Relaxed structures: P42/mnm CrO2(110) on Fm-3m TiN(100)

1 cell of CrO2(110) on 2 of TiN(100), with [001] along [011]; the film is strained by +2.7% and −3.9% in the plane and +0.7% along its normal. The learned potential PET-MAD placed the film on the substrate, for up to three pairs of terminations. DFT then relaxed up to 6 Å on each side of the interface, with the rest of the substrate held and the rest of the film rigid, and the same atoms of each slab alone.

The interface (8 Cr, 12 N, 16 O and 12 Ti atoms), relaxed in r2SCAN+rVV10:
48
Lattice="2.9929 0 0 0 5.9858 0 0 0 38.4" pbc="T T F"
N 0.001 0 6.942
N 0.001 2.993 6.942
Ti 1.496 1.494 7.125
Ti 1.496 4.487 7.125
N 1.496 1.495 9.106
Ti 2.991 2.991 9.126
N 1.496 4.488 9.106
Ti 2.991 5.984 9.126
Ti 1.494 1.496 11.206
N 2.992 2.992 11.235
Ti 1.494 4.489 11.206
N 2.992 5.984 11.235
N 1.495 1.491 13.315
N 1.495 4.494 13.316
Ti 2.991 5.985 13.333
Ti 2.992 2.992 13.374
Ti 1.495 1.449 15.433
Ti 1.496 4.535 15.433
N 2.992 -0.001 15.472
N 2.992 2.992 15.476
Ti 2.991 2.992 17.431
N 1.496 1.516 17.539
N 1.496 4.469 17.539
Ti 0.001 -0.001 17.844
O 0.003 0 19.607
O 1.497 1.847 20.835
O 1.497 4.139 20.835
Cr 1.498 0 21.004
Cr 0.001 2.993 21.139
O 0.004 5.983 22.173
O 2.993 2.995 22.897
O 1.497 1.172 24.094
O 1.497 4.812 24.092
Cr 0.001 5.985 24.111
Cr 1.496 2.992 24.154
O 0 2.993 25.324
O 0 0 25.984
Cr 1.496 0 27.223
O 1.496 1.811 27.223
Cr 0 2.993 27.223
O 1.496 4.174 27.223
O 0 0 28.461
O 0 2.993 29.121
Cr 0 0 30.359
O 1.496 1.181 30.359
Cr 1.496 2.993 30.359
O 1.496 4.804 30.359
O 0 2.993 31.598

The strained slab of P42/mnm CrO2(110) alone (8 Cr and 16 O atoms), relaxed in r2SCAN+rVV10:
24
Lattice="2.9929 0 0 0 5.9858 0 0 0 25.6" pbc="T T F"
O 2.931 0.004 6.955
Cr 1.298 0.003 7.983
O 1.471 1.842 8.069
O 1.471 4.149 8.07
Cr 2.978 2.995 8.314
O 2.984 0.003 9.36
O 0.001 2.995 10.074
Cr 0.013 0.003 11.217
O 1.503 1.175 11.248
O 1.503 4.817 11.248
Cr 1.495 2.996 11.311
O 0.004 2.996 12.47
O 0.004 0.003 13.13
Cr 1.5 0.003 14.369
O 1.5 1.814 14.369
Cr 0.004 2.996 14.369
O 1.5 4.177 14.369
O 0.004 0.003 15.607
O 0.004 2.996 16.267
Cr 0.004 0.003 17.505
O 1.5 1.184 17.505
Cr 1.5 2.996 17.505
O 1.5 4.807 17.505
O 0.004 2.996 18.744
